Relaxed point defects in BeIn2O4 (Pnma)

Each is one defect in a periodic cell, named by the atoms that it adds and removes. Nearby atoms may have rearranged, and its site needn't be the most stable one. Unless it was free, the lattice is the bulk crystal's, which may come from another functional.

Be in place of one O atom (Be13In24O47, charge +2), loosely relaxed in r2SCAN:
84
Lattice="0 -9.9313 0 -9.9338 0 0 0 0 -10.0379" pbc="T T T"
O -7.563 -5.81 -9.894
O -7.53 -2.471 -9.912
O -7.618 -9.17 -9.788
In -6.227 -7.455 -9.262
In -6.171 -4.155 -9.276
In -6.197 -0.822 -9.32
O -4.885 -9.11 -8.861
O -4.861 -5.799 -8.859
O -4.87 -2.453 -8.863
Be -1.733 -7.419 -8.805
Be -1.75 -4.156 -8.808
O -0.139 -0.892 -8.805
Be -1.672 -0.833 -8.836
O -0.22 -7.459 -8.696
O -0.236 -4.212 -8.726
In -8.966 -2.601 -8.359
In -8.923 -5.827 -8.175
In -9.039 -9.097 -8.047
O -7.541 -4.14 -7.592
O -7.554 -7.485 -7.53
O -2.565 -7.374 -7.492
O -2.542 -4.082 -7.479
O -2.497 -0.764 -7.525
O -7.494 -0.945 -7.42
In -3.939 -9.032 -6.923
In -4.028 -5.744 -6.86
In -3.918 -2.445 -6.906
O -5.196 -7.427 -6.367
O -5.194 -4.059 -6.38
Be -6.716 -4.078 -6.254
O -5.025 -0.772 -6.27
Be -6.704 -7.482 -6.216
O -9.831 -5.756 -6.201
O -9.553 -2.286 -6.191
Be -8.481 -1.159 -6.189
Be -6.479 -0.795 -6.195
In -1.282 -7.359 -5.767
In -1.231 -4.088 -5.783
In -1.208 -0.666 -5.797
O -2.579 -9.005 -5.171
O -2.602 -5.725 -5.172
O -2.471 -2.393 -5.19
O -7.498 -0.834 -4.976
O -7.406 -4.089 -4.851
O -7.409 -7.524 -4.823
In -8.696 -5.794 -4.32
In -8.767 -9.06 -3.975
In -8.821 -2.559 -3.959
O -0.177 -7.424 -3.918
O -0.201 -4.185 -3.899
O -0.14 -0.808 -3.872
Be -3.284 -9.065 -3.782
Be -3.299 -5.776 -3.79
Be -3.221 -2.452 -3.812
O -4.797 -9.089 -3.701
O -4.812 -5.802 -3.71
O -4.743 -2.472 -3.726
In -5.95 -4.135 -3.176
In -5.983 -7.44 -3.116
In -5.894 -0.824 -3.113
O -7.428 -5.782 -2.564
O -7.302 -9.17 -2.457
O -2.451 -9.1 -2.47
O -2.478 -5.806 -2.47
O -2.421 -2.49 -2.472
O -7.273 -2.427 -2.535
In -1.065 -7.436 -1.886
In -1.07 -4.173 -1.878
In -1.051 -0.829 -1.882
O -9.692 -9.088 -1.572
O -9.659 -2.515 -1.586
O -9.783 -5.803 -1.366
Be -8.159 -2.467 -1.266
Be -8.211 -9.141 -1.173
Be -8.263 -5.8 -1.247
O -5.107 -4.131 -1.163
O -5.124 -7.459 -1.132
O -5.058 -0.826 -1.143
In -3.754 -9.092 -0.719
In -3.79 -5.802 -0.732
In -3.753 -2.491 -0.734
O -2.426 -4.14 -0.153
O -2.379 -0.829 -0.17
O -2.414 -7.451 -0.15

Be in place of one O atom (Be13In24O47, charge +4), loosely relaxed in r2SCAN:
84
Lattice="0 -9.9313 0 -9.9338 0 0 0 0 -10.0379" pbc="T T T"
O -7.544 -5.828 -9.949
O -7.525 -2.492 -9.945
O -7.689 -9.058 -9.824
In -6.272 -7.471 -9.37
In -6.293 -0.809 -9.425
In -6.163 -4.135 -9.231
O -9.932 -7.77 -9.084
O -4.852 -2.371 -8.975
Be -1.546 -7.504 -8.858
O -4.862 -5.911 -8.934
Be -1.743 -4.169 -8.87
O -0.225 -4.226 -8.76
O -4.932 -9.106 -8.746
Be -1.648 -0.893 -8.72
O -0.136 -0.815 -8.676
In -8.918 -5.839 -8.244
In -8.956 -2.557 -8.238
In -8.826 -9.224 -7.836
O -2.439 -7.53 -7.564
O -7.575 -4.17 -7.613
O -2.576 -4.143 -7.556
O -7.428 -0.903 -7.579
O -7.502 -7.463 -7.541
O -2.587 -0.807 -7.465
In -3.961 -5.802 -6.967
In -3.968 -2.494 -6.977
In -4.003 -9.123 -6.803
O -5.22 -4.139 -6.585
O -9.832 -5.869 -6.291
Be -6.721 -4.137 -6.307
Be -6.713 -0.821 -6.257
Be -6.713 -7.497 -6.247
O -9.835 -2.466 -6.225
O -0.027 -9.118 -6.109
O -5.172 -7.431 -6.104
O -5.187 -0.894 -6.025
In -1.214 -4.157 -5.881
In -1.325 -7.438 -5.745
In -1.32 -0.88 -5.719
O -2.6 -5.778 -5.246
O -2.617 -2.544 -5.199
O -2.711 -9.111 -5.057
O -7.487 -7.59 -4.863
O -7.363 -4.11 -4.889
O -7.524 -0.668 -4.901
In -8.778 -5.765 -4.343
In -8.81 -2.495 -4.292
In -8.942 -9.089 -4.194
O -0.21 -7.384 -3.915
O -0.183 -4.155 -3.916
Be -3.223 -5.66 -3.843
Be -3.144 -2.566 -3.762
O -0.21 -0.846 -3.848
O -4.729 -5.533 -3.744
In -5.838 -1.073 -3.749
Be -3.304 -9.111 -3.648
In -5.856 -7.164 -3.641
O -4.948 -9.089 -3.461
O -4.632 -2.62 -3.42
In -6.097 -4.108 -3.034
O -7.377 -5.868 -2.652
O -7.359 -2.352 -2.659
O -2.481 -5.767 -2.497
O -2.344 -2.452 -2.45
O -2.543 -9.111 -2.321
In -1.115 -7.368 -1.997
Be -5.21 -9.087 -1.923
In -0.973 -4.116 -1.855
In -0.991 -0.82 -1.846
O -9.68 -8.986 -1.623
O -9.734 -5.812 -1.435
O -9.689 -2.453 -1.415
O -5.141 -7.695 -1.278
Be -8.221 -5.839 -1.313
Be -8.186 -2.398 -1.302
O -5.123 -0.52 -1.24
O -5.151 -4.164 -1.11
In -3.767 -5.774 -0.768
In -3.778 -2.486 -0.843
In -3.472 -9.111 -0.259
Be -9.098 -8.617 -0.267
O -2.433 -4.131 -0.21
O -2.342 -7.344 -0.14
O -2.332 -0.915 -0.084

Be in place of one O atom (Be13In24O47, charge +3, atomic moments summing to 0.6 μB), loosely relaxed in r2SCAN:
84
Lattice="0 -9.9313 0 -9.9338 0 0 0 0 -10.0379" pbc="T T T"
O -7.532 -2.496 -9.96
O -7.551 -5.821 -9.947
O -7.692 -9.051 -9.796
In -6.265 -7.479 -9.363
In -6.292 -0.8 -9.442
In -6.178 -4.135 -9.269
O -9.925 -7.753 -9.025
O -4.858 -5.894 -8.962
O -4.856 -2.383 -8.97
Be -1.729 -4.169 -8.871
O -4.894 -9.115 -8.797
Be -1.541 -7.504 -8.845
O -0.215 -4.218 -8.755
Be -1.626 -0.875 -8.712
O -0.118 -0.782 -8.645
In -8.915 -5.839 -8.229
In -8.951 -2.546 -8.24
In -8.788 -9.211 -7.782
O -2.411 -7.534 -7.55
O -7.474 -7.439 -7.552
O -7.558 -4.164 -7.619
O -2.573 -4.149 -7.564
O -7.411 -0.917 -7.614
O -2.559 -0.8 -7.461
In -3.951 -5.815 -6.981
In -3.966 -2.492 -6.969
In -3.981 -9.128 -6.825
O -5.195 -4.147 -6.553
Be -6.649 -7.432 -6.272
O -9.859 -5.859 -6.298
Be -6.701 -4.142 -6.312
Be -6.671 -0.878 -6.302
O -5.117 -7.448 -6.219
O -9.854 -2.479 -6.245
O -5.155 -0.874 -6.091
O -9.885 -9.11 -6.047
In -1.233 -4.156 -5.862
In -1.297 -7.459 -5.724
In -1.28 -0.855 -5.707
O -2.605 -5.79 -5.235
O -2.599 -2.526 -5.206
O -2.678 -9.113 -5.057
O -7.514 -0.794 -4.993
O -7.443 -7.455 -4.929
O -7.366 -4.116 -4.912
In -8.776 -5.759 -4.38
In -8.802 -2.497 -4.334
In -8.81 -9.085 -4.095
O -0.183 -7.388 -3.894
Be -3.282 -5.714 -3.852
O -0.177 -4.15 -3.919
Be -3.192 -2.542 -3.794
O -0.179 -0.839 -3.834
Be -3.3 -9.111 -3.659
O -4.791 -5.646 -3.734
In -5.936 -1.029 -3.67
O -4.698 -2.598 -3.561
O -4.911 -9.099 -3.475
In -6.005 -7.22 -3.442
In -6.08 -4.112 -3.084
O -7.4 -2.387 -2.651
O -7.445 -5.797 -2.617
O -2.502 -5.773 -2.515
O -2.396 -2.444 -2.47
O -2.54 -9.108 -2.331
In -1.117 -7.372 -1.996
Be -5.242 -9.12 -1.935
In -0.994 -4.109 -1.885
In -1 -0.815 -1.856
O -9.764 -8.987 -1.496
O -9.785 -5.798 -1.375
O -9.73 -2.46 -1.364
O -5.167 -7.722 -1.279
Be -8.272 -5.803 -1.285
Be -8.221 -2.418 -1.305
O -5.121 -0.552 -1.252
O -5.134 -4.151 -1.146
In -3.759 -5.772 -0.777
In -3.769 -2.475 -0.818
In -3.452 -9.11 -0.306
Be -9.122 -8.623 -0.193
O -2.427 -4.128 -0.209
O -2.342 -7.346 -0.13
O -2.324 -0.915 -0.07

Be in place of one In atom (Be13In23O48, charge -1), loosely relaxed in r2SCAN:
84
Lattice="0 -9.9313 0 -9.9338 0 0 0 0 -10.0379" pbc="T T T"
O -7.434 -9.105 -9.99
O -7.561 -5.781 -9.921
O -7.561 -2.497 -9.922
In -6.25 -7.482 -9.31
In -6.208 -4.139 -9.289
In -6.252 -0.797 -9.31
O -4.819 -9.106 -8.856
O -4.842 -5.8 -8.893
O -4.842 -2.478 -8.892
Be -1.651 -7.512 -8.788
Be -1.661 -4.139 -8.806
Be -1.652 -0.765 -8.789
O -0.149 -4.138 -8.676
O -0.152 -7.696 -8.538
O -0.152 -0.58 -8.54
In -8.899 -5.868 -8.152
In -8.897 -2.405 -8.154
Be -9.685 -9.104 -7.92
O -7.506 -4.138 -7.578
O -2.526 -7.439 -7.497
O -7.357 -7.195 -7.54
O -2.522 -4.14 -7.505
O -7.359 -1.074 -7.54
O -2.527 -0.837 -7.498
In -3.95 -9.106 -6.888
In -3.952 -5.796 -6.928
In -3.952 -2.48 -6.927
O -5.144 -4.138 -6.388
O -9.816 -9.105 -6.289
Be -6.598 -7.374 -6.251
O -5.074 -7.45 -6.269
Be -6.662 -4.138 -6.286
O -5.076 -0.827 -6.267
O -9.83 -5.79 -6.186
O -9.828 -2.485 -6.188
Be -6.6 -0.9 -6.249
In -1.226 -7.447 -5.775
In -1.232 -4.136 -5.77
In -1.226 -0.831 -5.776
O -2.549 -9.105 -5.158
O -2.582 -5.782 -5.167
O -2.583 -2.493 -5.165
O -7.344 -7.431 -4.878
O -7.355 -4.138 -4.89
O -7.346 -0.845 -4.877
In -8.678 -9.102 -4.363
In -8.701 -5.794 -4.309
In -8.705 -2.484 -4.31
O -0.113 -7.462 -3.902
O -0.121 -4.141 -3.867
O -0.111 -0.812 -3.904
Be -3.27 -9.104 -3.783
Be -3.288 -5.79 -3.788
Be -3.29 -2.485 -3.786
O -4.775 -9.103 -3.667
O -4.798 -5.783 -3.661
O -4.8 -2.492 -3.659
In -5.98 -7.454 -3.133
In -6 -4.138 -3.121
In -5.98 -0.82 -3.133
O -7.396 -9.104 -2.612
O -7.426 -5.785 -2.56
O -7.428 -2.489 -2.561
O -2.438 -9.105 -2.465
O -2.441 -5.8 -2.476
O -2.443 -2.476 -2.475
In -1.006 -7.459 -1.911
In -1.021 -4.138 -1.888
In -1.006 -0.815 -1.912
O -9.73 -9.104 -1.425
Be -8.211 -9.104 -1.255
O -9.778 -5.803 -1.335
O -9.779 -2.472 -1.336
O -5.06 -7.447 -1.168
Be -8.261 -5.789 -1.248
O -5.085 -4.14 -1.155
Be -8.262 -2.487 -1.248
O -5.06 -0.83 -1.167
In -3.741 -9.104 -0.709
In -3.739 -5.802 -0.72
In -3.741 -2.477 -0.718
O -2.336 -7.451 -0.139
O -2.376 -4.139 -0.149
O -2.336 -0.826 -0.14

In in place of one O atom (Be12In25O47, charge +1), loosely relaxed in r2SCAN:
84
Lattice="0 -9.9313 0 -9.9338 0 0 0 0 -10.0379" pbc="T T T"
O -8.01 -8.193 -9.947
O -7.483 -5.637 -9.853
O -7.548 -2.661 -9.879
In -6.25 -0.896 -9.568
In -6.167 -7.383 -9.253
In -6.105 -4.115 -9.214
O -4.934 -9.139 -8.945
Be -1.745 -7.457 -8.882
O -4.776 -5.803 -8.895
O -4.808 -2.415 -8.925
O -0.201 -7.457 -8.817
Be -1.644 -4.165 -8.809
Be -1.609 -0.815 -8.813
O -0.135 -4.133 -8.734
O -0.088 -0.784 -8.695
In -8.875 -2.478 -8.152
In -8.851 -5.736 -8.135
In -8.819 -9.106 -8.036
O -7.403 -0.78 -7.65
O -2.505 -7.468 -7.547
O -7.496 -7.394 -7.505
O -7.486 -4.102 -7.504
O -2.485 -4.139 -7.51
O -2.466 -0.824 -7.512
In -3.95 -9.14 -6.989
In -3.905 -5.79 -6.922
In -3.898 -2.48 -6.938
O -5.116 -4.136 -6.467
O -5.098 -7.459 -6.433
Be -6.594 -7.412 -6.251
Be -6.592 -0.852 -6.318
O -5.073 -0.855 -6.304
O -9.812 -5.806 -6.225
Be -6.618 -4.125 -6.227
O -9.769 -2.484 -6.163
O -9.771 -9.107 -6.147
In -1.226 -7.463 -5.806
In -1.18 -4.141 -5.766
In -1.196 -0.829 -5.74
O -2.593 -9.106 -5.223
O -2.55 -5.786 -5.202
O -2.506 -2.498 -5.187
O -7.296 -7.404 -4.881
O -7.319 -0.906 -4.931
O -7.312 -4.163 -4.849
In -8.63 -9.105 -4.276
In -8.667 -5.806 -4.338
In -8.698 -2.511 -4.257
O -0.118 -7.434 -3.958
Be -3.36 -9.149 -3.885
O -4.882 -9.127 -3.78
Be -3.264 -5.756 -3.839
O -0.082 -4.209 -3.81
O -4.691 -2.671 -3.768
Be -3.181 -2.585 -3.799
O -0.101 -0.825 -3.826
O -4.76 -5.815 -3.692
In -5.818 -1.012 -3.343
In -5.955 -7.427 -3.182
In -5.974 -4.198 -3.087
O -2.54 -9.186 -2.567
O -7.342 -2.537 -2.567
O -7.42 -5.817 -2.534
O -2.419 -5.75 -2.52
O -2.36 -2.572 -2.482
In -1.237 -7.505 -2.194
In -1.043 -0.872 -1.89
In -0.924 -4.228 -1.822
In -7.86 -9.572 -1.499
O -9.707 -2.517 -1.398
O -4.913 -0.919 -1.362
O -0.052 -8.97 -1.214
O -5.134 -7.503 -1.192
O -9.693 -6.23 -1.168
Be -8.163 -5.88 -1.18
Be -8.186 -2.544 -1.238
O -5.039 -4.165 -1.147
In -3.757 -9.159 -0.751
In -3.756 -5.826 -0.778
In -3.659 -2.545 -0.745
Be -9.494 -7.689 -0.234
O -2.437 -7.483 -0.23
O -2.325 -4.224 -0.163
O -2.333 -0.851 -0.147

In in place of one O atom (Be12In25O47, charge +3), loosely relaxed in r2SCAN:
84
Lattice="0 -9.9313 0 -9.9338 0 0 0 0 -10.0379" pbc="T T T"
O -7.54 -5.839 -9.914
O -7.541 -2.444 -9.914
Be -9.69 -9.105 -9.799
O -7.682 -9.108 -9.709
In -6.151 -7.415 -9.28
In -6.165 -4.14 -9.27
In -6.151 -0.867 -9.283
O -4.867 -9.107 -8.905
O -0.068 -7.776 -8.883
Be -1.633 -7.527 -8.857
O -4.812 -5.805 -8.909
Be -1.691 -4.14 -8.862
O -4.812 -2.473 -8.91
Be -1.633 -0.751 -8.857
O -0.066 -0.505 -8.884
O -0.173 -4.141 -8.738
In -8.917 -5.809 -8.239
In -8.915 -2.473 -8.239
In -8.621 -9.107 -7.685
O -7.532 -4.141 -7.612
O -7.411 -7.371 -7.505
O -2.427 -7.448 -7.537
O -2.502 -4.139 -7.539
O -7.408 -0.911 -7.506
O -2.426 -0.828 -7.537
In -3.888 -9.104 -6.96
In -3.901 -5.772 -6.946
In -3.9 -2.504 -6.948
O -5.157 -4.137 -6.506
O -5.039 -7.442 -6.333
O -9.789 -5.867 -6.271
Be -6.66 -4.138 -6.311
O -9.789 -2.412 -6.272
O -5.037 -0.836 -6.33
Be -6.537 -7.399 -6.216
Be -6.534 -0.88 -6.217
O -9.88 -9.106 -6.101
In -1.154 -4.14 -5.857
In -1.275 -7.425 -5.715
In -1.275 -0.855 -5.714
O -2.588 -9.106 -5.184
O -2.534 -5.75 -5.208
O -2.535 -2.529 -5.208
O -7.306 -7.486 -4.863
O -7.341 -4.137 -4.908
O -7.306 -0.79 -4.865
In -8.702 -9.104 -4.358
In -8.691 -5.785 -4.34
In -8.691 -2.489 -4.34
O -0.078 -7.453 -3.866
O -0.101 -4.138 -3.925
O -0.078 -0.822 -3.865
Be -3.3 -9.105 -3.821
O -4.752 -5.68 -3.767
Be -3.243 -5.707 -3.84
O -4.751 -2.594 -3.762
Be -3.242 -2.569 -3.84
O -4.826 -9.104 -3.69
In -5.828 -7.33 -3.272
In -5.828 -0.945 -3.272
In -6.021 -4.138 -3.119
O -7.394 -5.844 -2.585
O -7.395 -2.43 -2.586
O -2.459 -9.106 -2.519
O -2.454 -5.763 -2.507
O -2.452 -2.513 -2.506
In -1.102 -7.392 -1.983
In -1.101 -0.885 -1.982
In -0.984 -4.14 -1.911
In -7.783 -9.101 -1.71
O -9.757 -5.823 -1.366
O -9.757 -2.456 -1.367
O -9.887 -9.104 -1.28
Be -8.241 -5.811 -1.265
Be -8.241 -2.467 -1.266
O -5.138 -7.474 -1.212
O -5.12 -4.14 -1.16
O -5.138 -0.802 -1.213
In -3.75 -9.106 -0.77
In -3.743 -5.777 -0.754
In -3.744 -2.499 -0.756
O -2.379 -7.456 -0.183
O -2.382 -4.138 -0.202
O -2.378 -0.82 -0.182

In in place of one O atom (Be12In25O47, charge +5), relaxed in r2SCAN:
84
Lattice="0 -9.9313 0 -9.9338 0 0 0 0 -10.0379" pbc="T T T"
In -0.51 -9.108 -9.856
O -7.669 -9.109 -9.774
O -7.584 -5.862 -9.843
O -7.585 -2.422 -9.844
In -6.148 -7.419 -9.292
In -6.214 -4.144 -9.256
In -6.149 -0.867 -9.294
O -4.829 -5.793 -8.861
O -4.831 -2.492 -8.86
O -4.879 -9.109 -8.837
Be -1.715 -4.141 -8.762
O -0.185 -4.141 -8.731
Be -1.736 -7.343 -8.626
Be -1.738 -0.939 -8.624
O -0.171 -7.668 -8.331
O -0.172 -0.615 -8.33
In -8.904 -5.758 -8.115
In -8.903 -2.523 -8.115
In -8.508 -9.107 -7.771
O -7.42 -7.386 -7.457
O -7.524 -4.141 -7.547
O -7.42 -0.897 -7.457
O -2.61 -7.386 -7.421
O -2.524 -4.14 -7.444
O -2.611 -0.894 -7.419
In -4.006 -5.751 -6.858
In -4.006 -2.534 -6.857
In -4.013 -9.109 -6.839
O -5.197 -4.142 -6.351
O -5.092 -7.436 -6.224
O -9.84 -5.813 -6.178
Be -6.691 -4.14 -6.227
O -9.84 -2.464 -6.178
O -5.093 -0.849 -6.221
Be -6.582 -7.418 -6.125
Be -6.582 -0.864 -6.125
In -1.369 -7.308 -5.708
In -1.236 -4.14 -5.702
In -1.371 -0.973 -5.705
O -2.454 -9.106 -5.192
O -2.623 -5.73 -5.101
O -2.624 -2.552 -5.099
O -7.39 -4.139 -4.854
O -7.37 -7.51 -4.805
O -7.371 -0.768 -4.806
In -8.682 -5.785 -4.295
In -8.682 -2.492 -4.295
In -8.576 -9.105 -4.003
O -0.095 -7.542 -4.027
O -0.096 -0.735 -4.024
Be -3.221 -9.106 -3.802
O -0.119 -4.14 -3.8
O -4.712 -9.106 -3.683
Be -3.346 -5.71 -3.744
Be -3.348 -2.572 -3.743
O -4.835 -5.729 -3.611
O -4.837 -2.551 -3.615
In -5.887 -7.433 -3.124
In -6.086 -4.14 -3.061
In -5.887 -0.847 -3.124
O -2.374 -9.108 -2.47
O -7.448 -5.853 -2.523
O -7.449 -2.422 -2.523
O -7.182 -9.105 -2.429
O -2.483 -5.761 -2.435
O -2.485 -2.524 -2.434
In -1.107 -7.338 -2.175
In -1.109 -0.946 -2.175
In -0.964 -4.142 -1.778
O -9.601 -9.105 -1.637
O -9.807 -5.908 -1.296
O -9.808 -2.373 -1.294
Be -8.067 -9.105 -1.217
Be -8.272 -5.866 -1.211
Be -8.273 -2.414 -1.211
O -4.997 -7.452 -1.12
O -5.173 -4.142 -1.107
O -4.997 -0.833 -1.12
In -3.74 -9.108 -0.707
In -3.791 -5.736 -0.73
In -3.792 -2.55 -0.728
O -2.132 -7.626 -0.072
O -2.408 -4.142 -0.12
O -2.134 -0.658 -0.07

In in place of one O atom (Be12In25O47, charge -1), relaxed in r2SCAN:
84
Lattice="0 -9.9313 0 -9.9338 0 0 0 0 -10.0379" pbc="T T T"
O -7.552 -5.638 -9.926
O -7.527 -2.492 -9.909
Be -9.569 -9.319 -9.751
O -7.912 -9.477 -9.612
In -6.223 -7.391 -9.572
In -6.145 -4.122 -9.268
In -6.189 -0.845 -9.305
O -4.899 -9.047 -8.92
O -4.823 -5.837 -8.927
O -4.808 -2.462 -8.887
O -0.001 -7.852 -8.815
Be -1.538 -7.574 -8.826
Be -1.661 -4.142 -8.844
Be -1.659 -0.793 -8.813
O -0.132 -0.615 -8.772
O -0.161 -4.175 -8.698
In -8.877 -5.84 -8.235
In -8.914 -2.477 -8.238
In -8.541 -9.124 -7.588
O -7.323 -7.362 -7.59
O -7.521 -4.146 -7.592
O -2.383 -7.476 -7.529
O -2.507 -4.146 -7.547
O -7.385 -1.015 -7.47
O -2.467 -0.847 -7.508
In -3.909 -9.09 -6.978
In -3.891 -5.789 -6.979
In -3.913 -2.496 -6.93
O -5.144 -4.15 -6.504
Be -6.498 -7.36 -6.265
O -4.992 -7.423 -6.28
O -9.776 -5.879 -6.277
Be -6.651 -4.141 -6.317
O -9.827 -2.45 -6.276
O -5.032 -0.817 -6.346
Be -6.518 -0.956 -6.194
O -9.807 -9.141 -6.001
In -1.159 -4.162 -5.849
In -1.237 -7.461 -5.692
In -1.271 -0.864 -5.702
O -2.601 -9.12 -5.183
O -2.525 -5.765 -5.223
O -2.583 -2.55 -5.183
O -7.266 -7.407 -4.917
O -7.316 -4.126 -4.931
O -7.31 -0.913 -4.891
In -8.681 -2.512 -4.362
In -8.653 -5.798 -4.346
In -8.651 -9.164 -4.167
O -0.097 -7.425 -3.858
O -0.093 -4.157 -3.935
O -0.142 -0.917 -3.865
Be -3.327 -9.108 -3.814
Be -3.206 -5.683 -3.838
O -4.71 -5.589 -3.795
Be -3.299 -2.495 -3.81
O -4.841 -9.066 -3.712
O -4.802 -2.395 -3.681
In -5.8 -7.26 -3.284
In -5.979 -4.052 -3.124
In -6.042 -0.795 -3.084
O -7.345 -5.685 -2.621
O -7.462 -2.542 -2.561
O -2.454 -9.122 -2.524
O -2.394 -5.747 -2.519
O -2.446 -2.525 -2.508
In -1.047 -7.424 -1.953
In -1.077 -0.887 -1.964
In -0.948 -4.143 -1.931
In -7.718 -8.697 -1.603
O -9.719 -5.827 -1.378
O -4.837 -7.36 -1.331
Be -8.19 -5.824 -1.299
O -9.782 -2.467 -1.276
O -9.916 -9.145 -1.212
O -5.052 -4.118 -1.155
Be -8.258 -2.486 -1.237
O -5.056 -0.797 -1.141
In -3.697 -9.075 -0.736
In -3.646 -5.735 -0.724
In -3.725 -2.469 -0.749
O -2.331 -4.104 -0.184
O -2.36 -0.816 -0.153
O -2.278 -7.436 -0.139

In in place of one O atom (Be12In25O47, charge +2, atomic moments summing to 0.7 μB), loosely relaxed in r2SCAN:
84
Lattice="0 -9.9313 0 -9.9338 0 0 0 0 -10.0379" pbc="T T T"
O -7.959 -8.327 -9.934
O -7.497 -5.656 -9.869
O -7.507 -2.523 -9.888
In -6.128 -0.923 -9.377
In -6.171 -7.37 -9.247
In -6.123 -4.123 -9.249
O -4.942 -9.122 -8.935
Be -1.73 -7.46 -8.891
O -4.785 -5.797 -8.894
O -4.76 -2.486 -8.901
O -0.178 -7.465 -8.839
Be -1.639 -4.167 -8.812
O -0.124 -4.137 -8.759
Be -1.627 -0.819 -8.817
O -0.101 -0.79 -8.721
In -8.897 -2.474 -8.165
In -8.854 -5.734 -8.128
In -8.844 -9.11 -8.042
O -2.499 -7.473 -7.557
O -7.411 -0.76 -7.637
O -7.504 -7.39 -7.501
O -7.478 -4.076 -7.536
O -2.468 -4.15 -7.505
O -2.477 -0.83 -7.511
In -3.939 -9.134 -6.972
In -3.905 -5.789 -6.925
In -3.887 -2.503 -6.911
O -5.098 -7.46 -6.424
O -5.114 -4.145 -6.436
O -5.081 -0.863 -6.348
Be -6.593 -0.839 -6.302
O -9.822 -9.116 -6.186
Be -6.596 -7.429 -6.249
O -9.802 -5.816 -6.216
Be -6.618 -4.121 -6.242
O -9.773 -2.482 -6.165
In -1.243 -7.458 -5.804
In -1.174 -4.15 -5.761
In -1.221 -0.844 -5.739
O -2.598 -9.113 -5.211
O -2.542 -5.793 -5.203
O -2.508 -2.511 -5.172
O -7.295 -7.461 -4.862
O -7.323 -4.167 -4.866
O -7.327 -0.874 -4.921
In -8.666 -9.118 -4.392
In -8.663 -5.82 -4.336
In -8.703 -2.52 -4.269
O -0.103 -7.463 -3.961
Be -3.361 -9.163 -3.873
O -4.885 -9.137 -3.75
Be -3.249 -5.744 -3.841
O -0.078 -4.217 -3.803
Be -3.189 -2.566 -3.788
O -0.089 -0.817 -3.825
O -4.746 -5.783 -3.709
O -4.701 -2.618 -3.733
In -5.854 -0.992 -3.286
In -5.909 -7.398 -3.195
In -5.969 -4.182 -3.112
O -2.539 -9.199 -2.557
O -7.399 -5.823 -2.554
O -7.354 -2.533 -2.574
O -2.411 -5.747 -2.518
O -2.366 -2.556 -2.475
In -1.238 -7.505 -2.197
In -1.047 -0.877 -1.882
In -0.927 -4.22 -1.821
In -7.9 -9.514 -1.614
O -9.704 -2.516 -1.38
O -5.022 -0.891 -1.252
O -0.04 -8.974 -1.225
O -5.135 -7.491 -1.191
O -9.664 -6.273 -1.185
Be -8.157 -5.878 -1.21
O -5.052 -4.157 -1.156
Be -8.184 -2.517 -1.242
In -3.762 -9.142 -0.754
In -3.751 -5.816 -0.77
In -3.669 -2.542 -0.755
Be -9.468 -7.715 -0.245
O -2.431 -7.481 -0.235
O -2.325 -4.22 -0.167
O -2.362 -0.844 -0.152

In in place of one O atom (Be12In25O47, charge +4, atomic moments summing to 0.7 μB), relaxed in r2SCAN:
84
Lattice="0 -9.9313 0 -9.9338 0 0 0 0 -10.0379" pbc="T T T"
O -7.584 -2.44 -9.851
O -7.762 -9.107 -9.789
In -0.301 -9.11 -9.8
O -7.584 -5.841 -9.85
In -6.209 -7.45 -9.29
In -6.205 -4.142 -9.257
In -6.21 -0.832 -9.292
O -4.847 -5.814 -8.86
O -4.849 -2.468 -8.86
O -4.896 -9.107 -8.844
Be -1.704 -4.141 -8.76
Be -1.732 -7.363 -8.653
O -0.177 -4.141 -8.724
Be -1.735 -0.921 -8.652
O -0.179 -7.611 -8.356
O -0.182 -0.674 -8.352
In -8.894 -5.764 -8.113
In -8.894 -2.518 -8.114
O -7.424 -7.391 -7.466
O -7.511 -4.141 -7.545
O -7.425 -0.891 -7.467
In -8.66 -9.107 -7.362
O -2.602 -7.397 -7.436
O -2.521 -4.141 -7.445
O -2.604 -0.883 -7.435
In -4.01 -9.108 -6.853
In -3.99 -5.759 -6.864
In -3.991 -2.524 -6.864
O -5.181 -4.142 -6.35
O -5.085 -7.434 -6.234
O -9.828 -5.803 -6.172
Be -6.679 -4.141 -6.226
O -9.829 -2.479 -6.173
O -5.086 -0.85 -6.234
Be -6.575 -7.392 -6.145
Be -6.576 -0.89 -6.146
In -1.326 -7.341 -5.727
In -1.236 -4.141 -5.696
In -1.326 -0.941 -5.728
O -2.47 -9.107 -5.198
O -2.602 -5.755 -5.104
O -2.602 -2.526 -5.104
O -7.382 -4.141 -4.853
O -7.351 -7.472 -4.813
O -7.352 -0.808 -4.814
In -8.685 -5.782 -4.281
In -8.685 -2.498 -4.283
In -8.598 -9.106 -4.107
O -0.098 -7.514 -3.993
O -0.098 -0.767 -3.993
Be -3.237 -9.106 -3.815
O -0.122 -4.141 -3.794
O -4.729 -9.107 -3.699
Be -3.334 -5.727 -3.748
Be -3.335 -2.555 -3.748
O -4.827 -5.738 -3.627
O -4.828 -2.545 -3.629
In -5.894 -7.436 -3.127
In -6.066 -4.142 -3.068
In -5.895 -0.846 -3.128
O -7.216 -9.107 -2.49
O -2.399 -9.107 -2.486
O -7.438 -5.839 -2.517
O -7.44 -2.441 -2.518
O -2.489 -5.764 -2.425
O -2.491 -2.518 -2.425
In -1.114 -7.356 -2.142
In -1.116 -0.924 -2.144
In -0.976 -4.141 -1.779
O -9.626 -9.106 -1.67
Be -8.078 -9.106 -1.263
O -9.804 -5.897 -1.301
O -9.806 -2.382 -1.3
Be -8.273 -5.85 -1.212
Be -8.274 -2.43 -1.213
O -5.018 -7.463 -1.116
O -5.155 -4.141 -1.109
O -5.019 -0.819 -1.117
In -3.721 -9.107 -0.69
In -3.794 -5.753 -0.714
In -3.795 -2.529 -0.713
O -2.119 -7.645 -0.092
O -2.412 -4.14 -0.111
O -2.121 -0.638 -0.092
